Relaxed structures: In0.25Al0.1875Ga0.5625As/Al0.75Ga0.25As0.75Sb0.25 on GaAs(001)

Each layer is strained to the substrate's lattice, and an alloy is one quasirandom cell.

A superlattice of the two layers (Al23As43Ga18In7Sb5), relaxed in r2SCAN:
96
Lattice="7.9917 0 0 0 7.9917 0 0 0 35.3196" pbc="T T T"
Ga 7.966 4.024 0.629
Ga 4.02 4.035 0.693
In 4.003 7.96 0.749
In 7.986 7.977 0.712
As 1.97 4.093 2.051
As 6.025 4.007 2.15
As 1.986 7.886 2.322
As 6.007 0.003 2.386
In 1.968 2.07 3.683
Al 6.022 2.06 3.682
Ga 1.964 5.914 3.695
Al 6.017 5.941 3.683
As 4.092 2.108 5.14
As 3.994 5.874 5.058
As 7.896 2.004 5.246
As 7.983 5.966 5.168
Ga 4.007 4.012 6.616
Ga 7.979 4.003 6.629
In 4.006 7.967 6.604
Ga 7.98 7.966 6.638
As 1.999 3.994 8.022
As 5.99 3.999 8.037
As 1.914 7.989 8.149
As 6.079 7.98 8.169
Ga 1.982 2.046 9.511
Al 6.01 2.045 9.506
Ga 1.981 5.943 9.506
Ga 6.007 5.937 9.498
As 4.001 2.092 10.907
As 7.985 2.113 10.942
As 4.008 5.903 10.886
As 7.975 5.882 10.921
Ga 4.007 4.012 12.427
In 4.032 7.982 12.425
In 7.953 7.981 12.431
Ga 7.979 4.012 12.471
As 5.981 3.995 13.93
As 2.009 4.082 13.853
As 2 7.893 13.979
As 5.988 0.009 14.118
In 2.003 2.013 15.425
Al 5.99 2.042 15.449
Ga 2.007 5.972 15.419
Al 5.993 5.956 15.431
As 0.01 5.985 16.848
As 3.993 5.986 16.866
As 4.081 2.002 16.962
As 7.903 1.996 16.953
Al 0.078 4.016 18.286
Ga 3.944 4.018 18.315
Ga 4.02 7.969 18.348
Al 7.975 7.962 18.329
As 1.992 7.981 19.738
As 1.996 4.004 19.772
As 6.009 7.963 19.82
Sb 6.008 4.026 19.856
Al 1.992 1.985 21.164
Al 2.007 6.006 21.194
Al 6.005 1.893 21.329
Al 5.996 6.103 21.395
As 3.941 1.984 22.641
As 0.062 1.983 22.686
As 0.072 6.011 22.712
As 3.936 6.019 22.714
Al 0.127 0.008 24.13
Ga 3.897 0.041 24.116
Al 0.108 3.991 24.119
Al 3.899 3.968 24.082
As 2.017 0.028 25.64
Sb 5.987 0.014 25.646
As 2.022 3.97 25.644
Sb 5.979 3.973 25.653
Al 2.081 6.013 27.017
Al 2.006 1.978 27.112
Ga 5.994 1.99 27.318
Al 5.865 5.993 27.261
As 0.072 1.954 28.64
As 3.934 1.974 28.64
Sb 0.055 6.03 28.651
As 3.897 6.026 28.661
Ga 3.88 3.989 30.023
Ga 3.948 0.019 30.144
Al 0.139 3.886 30.094
Al 0.022 0.102 30.241
Sb 5.976 3.975 31.521
As 5.96 0.041 31.602
As 2.024 3.974 31.606
As 2.013 0.028 31.674
Al 2.005 5.97 33.035
Al 5.983 6.066 33.05
Al 5.954 1.947 33.135
Al 2.029 2.03 33.09
As 7.982 5.936 34.43
As 0.005 2.069 34.48
As 4.003 5.927 34.461
As 3.981 2.072 34.559
